Relaxed crystal structures

CuMgGe3N5 (Cmcm), relaxed in r2SCAN:
{"group": "Cmcm", "cell": {"a": 3.132, "b": 20.831, "c": 7.735}, "sites": [["Cu", "4c", 0, 0.0077, 0.25], ["Mg", "4c", 0, 0.3209, 0.25], ["Ge", "4c", 0, 0.6809, 0.25], ["Ge", "8f", 0, 0.0884, 0.5257], ["N", "4a", 0, 0, 0], ["N", "4c", 0, 0.2257, 0.25], ["N", "4c", 0, 0.8823, 0.25], ["N", "8f", 0, 0.3723, 0.5536]]}

CuMgGe3N5 (P21), relaxed in r2SCAN:
{"group": "P2_1", "cell": {"a": 5.396, "b": 5.211, "c": 8.564, "beta": 108.87}, "sites": [["Cu", "2a", 0.4453, 0, 0.7111], ["Mg", "2a", 0.0295, -0.0135, 0.8941], ["Ge", "2a", 0.631, -0.0094, 0.0996], ["Ge", "2a", 0.2276, -0.0083, 0.3048], ["Ge", "2a", 0.8309, -0.02, 0.4971], ["N", "2a", 0.4385, 0.393, 0.7001], ["N", "2a", 0.0313, 0.3874, 0.8842], ["N", "2a", 0.6046, 0.3422, 0.0807], ["N", "2a", 0.2226, 0.3426, 0.3233], ["N", "2a", 0.8527, 0.3427, 0.5162]]}

CuMgGe3N5 (P2221), relaxed in r2SCAN:
{"group": "P222_1", "cell": {"a": 12.343, "b": 4.512, "c": 4.413}, "sites": [["Mg", "2a", 0.9077, 0, 0], ["Ge", "2b", 0.0916, 0.5, 0], ["Ge", "2a", 0.2812, 0, 0], ["Ge", "2b", 0.7192, 0.5, 0], ["Cu", "2d", 0.5, 0.2409, 0.25], ["N", "2c", 0, 0.2802, 0.25], ["N", "4e", 0.8164, 0.2605, 0.732], ["N", "4e", 0.6495, 0.2417, 0.2403]]}

CuMgGe3N5 (P21), relaxed in r2SCAN:
{"group": "P2_1", "cell": {"a": 5.65, "b": 5.162, "c": 8.384, "beta": 110.04}, "sites": [["Ge", "2a", 0.8539, 0.0138, -0.0004], ["Cu", "2a", 0.4513, 0.0202, 0.1782], ["Ge", "2a", 0.0326, -0.0019, 0.395], ["Ge", "2a", 0.6348, 0, 0.6028], ["Mg", "2a", 0.2529, 0.0008, 0.807], ["N", "2a", 0.8525, 0.3684, 0.0023], ["N", "2a", 0.4004, 0.408, 0.1981], ["N", "2a", 0.0631, 0.3658, 0.4221], ["N", "2a", 0.6447, 0.361, 0.5687], ["N", "2a", 0.2013, 0.3977, 0.803]]}

CuMgGe3N5 (P21), relaxed in r2SCAN:
{"group": "P2_1", "cell": {"a": 6.447, "b": 5.189, "c": 13.708, "beta": 96.1}, "sites": [["Cu", "2a", 0.2291, 0.005, 0.9324], ["Ge", "2a", 0.7325, -0.0168, 0.9316], ["Ge", "2a", 0.0378, -0.0145, 0.1362], ["Ge", "2a", 0.5335, -0.0011, 0.1337], ["Cu", "2a", 0.3335, 0, 0.3378], ["Ge", "2a", 0.8247, -0.0058, 0.3292], ["Mg", "2a", 0.1346, -0.0167, 0.5306], ["Ge", "2a", 0.6318, -0.0127, 0.5281], ["Mg", "2a", 0.44, -0.0105, 0.7335], ["Ge", "2a", 0.9315, -0.0176, 0.7288], ["N", "2a", 0.2244, 0.3985, 0.935], ["N", "2a", 0.73, 0.3464, 0.9187], ["N", "2a", 0.0548, 0.3502, 0.1385], ["N", "2a", 0.514, 0.3514, 0.1223], ["N", "2a", 0.3124, 0.3914, 0.3406], ["N", "2a", 0.8444, 0.3503, 0.3243], ["N", "2a", 0.1485, 0.3813, 0.5435], ["N", "2a", 0.6124, 0.3404, 0.5242], ["N", "2a", 0.4194, 0.3861, 0.7411], ["N", "2a", 0.958, 0.3487, 0.7385]]}

CuMgGe3N5 (Cc), relaxed in r2SCAN:
{"group": "Cc", "cell": {"a": 5.391, "b": 16.15, "c": 5.453, "beta": 107.25}, "sites": [["Cu", "4a", 0, 0.1451, 0], ["Mg", "4a", 0.0063, 0.4464, 0.4976], ["Ge", "4a", 0.0022, 0.3487, 0.9949], ["Ge", "4a", 0.007, 0.2487, 0.5092], ["Ge", "4a", 0.0132, 0.0497, 0.499], ["N", "4a", 0.3703, 0.3505, 0.0984], ["N", "4a", 0.3726, 0.0575, 0.6037], ["N", "4a", 0.3778, 0.2423, 0.6416], ["N", "4a", 0.3974, 0.1607, 0.1447], ["N", "4a", 0.3978, 0.4612, 0.6475]]}

CuGe2N3 (Cmc21), no spin, relaxed in r2SCAN:
{"group": "Cmc2_1", "cell": {"a": 9.507, "b": 5.49, "c": 5.156}, "sites": [["Cu", "4a", 0, 0.3431, 0], ["Ge", "8b", 0.1647, 0.8344, -0.0099], ["N", "4a", 0, 0.2998, 0.3892], ["N", "8b", 0.1862, 0.8508, 0.3528]]}

CuMgGe3N5 (P21), relaxed in r2SCAN:
{"group": "P2_1", "cell": {"a": 5.458, "b": 5.184, "c": 24.336, "beta": 96.33}, "sites": [["Mg", "2a", 0.5375, -0.0008, 0.8975], ["Mg", "2a", 0.0678, -0.0029, 0.9657], ["Ge", "2a", 0.5905, 0.0051, 0.0343], ["Ge", "2a", 0.1239, 0.0019, 0.1028], ["Mg", "2a", 0.6672, 0, 0.1704], ["Cu", "2a", 0.2108, 0.0165, 0.2344], ["Ge", "2a", 0.7272, -0.0052, 0.3047], ["Ge", "2a", 0.2717, -0.0033, 0.3687], ["Cu", "2a", 0.8014, 0.0144, 0.4358], ["Ge", "2a", 0.3288, 0.0001, 0.5003], ["Ge", "2a", 0.8679, 0.0004, 0.5658], ["Cu", "2a", 0.3976, 0.0138, 0.6303], ["Ge", "2a", 0.9356, -0.0001, 0.6967], ["Ge", "2a", 0.4562, 0.0101, 0.7617], ["Ge", "2a", -0.0017, 0.0078, 0.8288], ["N", "2a", 0.5519, 0.4022, 0.903], ["N", "2a", 0.0796, 0.4038, 0.961], ["N", "2a", 0.5729, 0.364, 0.0294], ["N", "2a", 0.1114, 0.3611, 0.1095], ["N", "2a", 0.6772, 0.4018, 0.1753], ["N", "2a", 0.2085, 0.4089, 0.2387], ["N", "2a", 0.745, 0.3599, 0.2978], ["N", "2a", 0.2302, 0.3604, 0.3676], ["N", "2a", 0.8191, 0.4018, 0.4402], ["N", "2a", 0.3503, 0.3609, 0.4915], ["N", "2a", 0.8292, 0.3617, 0.5656], ["N", "2a", 0.412, 0.4033, 0.6337], ["N", "2a", 0.9474, 0.3603, 0.689], ["N", "2a", 0.4374, 0.3609, 0.7577], ["N", "2a", -0.0173, 0.3603, 0.8348]]}

CuMgGe3N5 (Cc), relaxed in r2SCAN:
{"group": "Cc", "cell": {"a": 16.187, "b": 5.39, "c": 10.413, "beta": 90.1}, "sites": [["Cu", "4a", 0, -0.0044, 0], ["Mg", "4a", 0.0921, 0.4886, -0.007], ["Ge", "4a", 0.1956, -0.0135, -0.0058], ["Ge", "4a", 0.2975, 0.4981, -0.0041], ["Ge", "4a", 0.3935, -0.0013, -0.0105], ["Ge", "4a", -0.0063, 0.3479, 0.2462], ["Ge", "4a", 0.0959, 0.8455, 0.2438], ["Mg", "4a", 0.1988, 0.3492, 0.2451], ["Cu", "4a", 0.2897, 0.8458, 0.2419], ["Ge", "4a", 0.3963, 0.3402, 0.2392], ["N", "4a", -0.0052, 0.0116, 0.1959], ["N", "4a", 0.0876, 0.5143, 0.193], ["N", "4a", 0.1845, 0.002, 0.1699], ["N", "4a", 0.3067, 0.4941, 0.1717], ["N", "4a", 0.4028, 0.0128, 0.1715], ["N", "4a", -0.0155, 0.3593, 0.4212], ["N", "4a", 0.1059, 0.8641, 0.4197], ["N", "4a", 0.2035, 0.3416, 0.4428], ["N", "4a", 0.2947, 0.8384, 0.4437], ["N", "4a", 0.3872, 0.3272, 0.4224]]}

CuMgGe3N5 (C2), relaxed in r2SCAN:
{"group": "C2", "cell": {"a": 10.297, "b": 4.4, "c": 9.971, "beta": 87.37}, "sites": [["Ge", "2a", 0, 0.0116, 0], ["Ge", "4c", 0.1976, 0.5146, 0.1004], ["Cu", "4c", 0.3952, -0.0006, 0.2061], ["Ge", "4c", 0.5963, 0.4973, 0.3019], ["Mg", "4c", 0.8018, 0.0055, 0.3956], ["Ge", "2b", 0, 0.5, 0.5], ["N", "4c", 0.0574, 0.2423, 0.1436], ["N", "4c", 0.2342, 0.7536, 0.2423], ["N", "4c", 0.4597, 0.2488, 0.356], ["N", "4c", 0.6398, 0.7521, 0.4413], ["N", "4c", 0.8479, 0.7796, 0.043]]}

LiMgGe3N5 (P21), no spin, relaxed in r2SCAN:
{"group": "P2_1", "cell": {"a": 5.4, "b": 5.141, "c": 8.579, "beta": 108.76}, "sites": [["Li", "2a", 0.4368, 0, 0.7033], ["Mg", "2a", 0.0313, 0.0059, 0.8957], ["Ge", "2a", 0.6289, 0.0138, 0.1003], ["Ge", "2a", 0.2279, 0.0168, 0.3045], ["Ge", "2a", 0.8284, 0.0041, 0.4959], ["N", "2a", 0.4389, 0.4141, 0.6997], ["N", "2a", 0.0316, 0.4116, 0.8833], ["N", "2a", 0.6028, 0.3689, 0.0818], ["N", "2a", 0.2249, 0.3722, 0.3231], ["N", "2a", 0.8539, 0.3703, 0.5162]]}

LiMgGe3N5 (Cc), no spin, relaxed in r2SCAN:
{"group": "Cc", "cell": {"a": 5.37, "b": 16.146, "c": 5.423, "beta": 107.03}, "sites": [["Li", "4a", 0, 0.1475, 0], ["Mg", "4a", 0.0012, 0.4474, 0.4961], ["Ge", "4a", -0.0053, 0.3482, 0.9883], ["Ge", "4a", -0.0028, 0.2484, 0.5031], ["Ge", "4a", 0.0044, 0.0495, 0.4934], ["N", "4a", 0.363, 0.3505, 0.0952], ["N", "4a", 0.3655, 0.0583, 0.601], ["N", "4a", 0.3695, 0.2434, 0.6339], ["N", "4a", 0.3874, 0.1606, 0.1368], ["N", "4a", 0.3945, 0.4598, 0.6407]]}

CuMgGe3N5 (P21/c), relaxed in r2SCAN:
{"group": "P2_1/c", "cell": {"a": 14.812, "b": 5.523, "c": 5.946, "beta": 99.05}, "sites": [["Cu", "4e", 0.0031, 0.0337, 0.2259], ["Mg", "4e", 0.3557, 0.675, 0.9016], ["Ge", "4e", 0.1586, 0.6858, 0.0708], ["Ge", "4e", 0.2504, 0.162, 0.9479], ["Ge", "4e", 0.4429, 0.1775, 0.7356], ["N", "4e", 0.0879, 0.7213, 0.7876], ["N", "4e", 0.1991, 0.1326, 0.6408], ["N", "4e", 0.2643, 0.6367, 0.578], ["N", "4e", 0.3698, 0.2156, 0.4461], ["N", "4e", 0.4515, 0.6523, 0.2332]]}

LiMgGe3N5 (P21/c), no spin, relaxed in r2SCAN:
{"group": "P2_1/c", "cell": {"a": 14.207, "b": 5.552, "c": 5.854, "beta": 102.44}, "sites": [["Li", "4e", 0.0408, 0.167, 0.1341], ["Mg", "4e", 0.3481, 0.6731, 0.8714], ["Ge", "4e", 0.1375, 0.684, 0.0045], ["Ge", "4e", 0.2363, 0.1549, 0.9119], ["Ge", "4e", 0.4392, 0.1776, 0.7274], ["N", "4e", 0.0655, 0.6943, 0.7032], ["N", "4e", 0.1743, 0.1459, 0.5935], ["N", "4e", 0.2528, 0.6459, 0.5339], ["N", "4e", 0.3604, 0.2149, 0.4253], ["N", "4e", 0.4505, 0.649, 0.2243]]}

CuMgGe3N5 (P21), relaxed in r2SCAN+rVV10:
{"group": "P2_1", "cell": {"a": 5.382, "b": 5.201, "c": 8.542, "beta": 108.86}, "sites": [["Cu", "2a", 0.4429, 0, 0.7098], ["Mg", "2a", 0.0292, -0.0135, 0.894], ["Ge", "2a", 0.631, -0.0095, 0.0996], ["Ge", "2a", 0.2282, -0.0082, 0.3048], ["Ge", "2a", 0.8309, -0.0196, 0.4972], ["N", "2a", 0.438, 0.3924, 0.7001], ["N", "2a", 0.0309, 0.3869, 0.8843], ["N", "2a", 0.6048, 0.3424, 0.0812], ["N", "2a", 0.2234, 0.3429, 0.3231], ["N", "2a", 0.8518, 0.3434, 0.5156]]}

CuMgGe3N5 (P21/c), relaxed in r2SCAN+rVV10:
{"group": "P2_1/c", "cell": {"a": 14.768, "b": 5.512, "c": 5.933, "beta": 99}, "sites": [["Cu", "4e", 0.0036, 0.0363, 0.2254], ["Mg", "4e", 0.3556, 0.675, 0.9021], ["Ge", "4e", 0.1583, 0.6853, 0.0713], ["Ge", "4e", 0.2498, 0.1619, 0.9488], ["Ge", "4e", 0.4427, 0.1776, 0.736], ["N", "4e", 0.0877, 0.7197, 0.788], ["N", "4e", 0.1981, 0.1337, 0.6418], ["N", "4e", 0.2642, 0.6372, 0.5789], ["N", "4e", 0.3694, 0.2154, 0.4464], ["N", "4e", 0.4514, 0.6524, 0.2333]]}
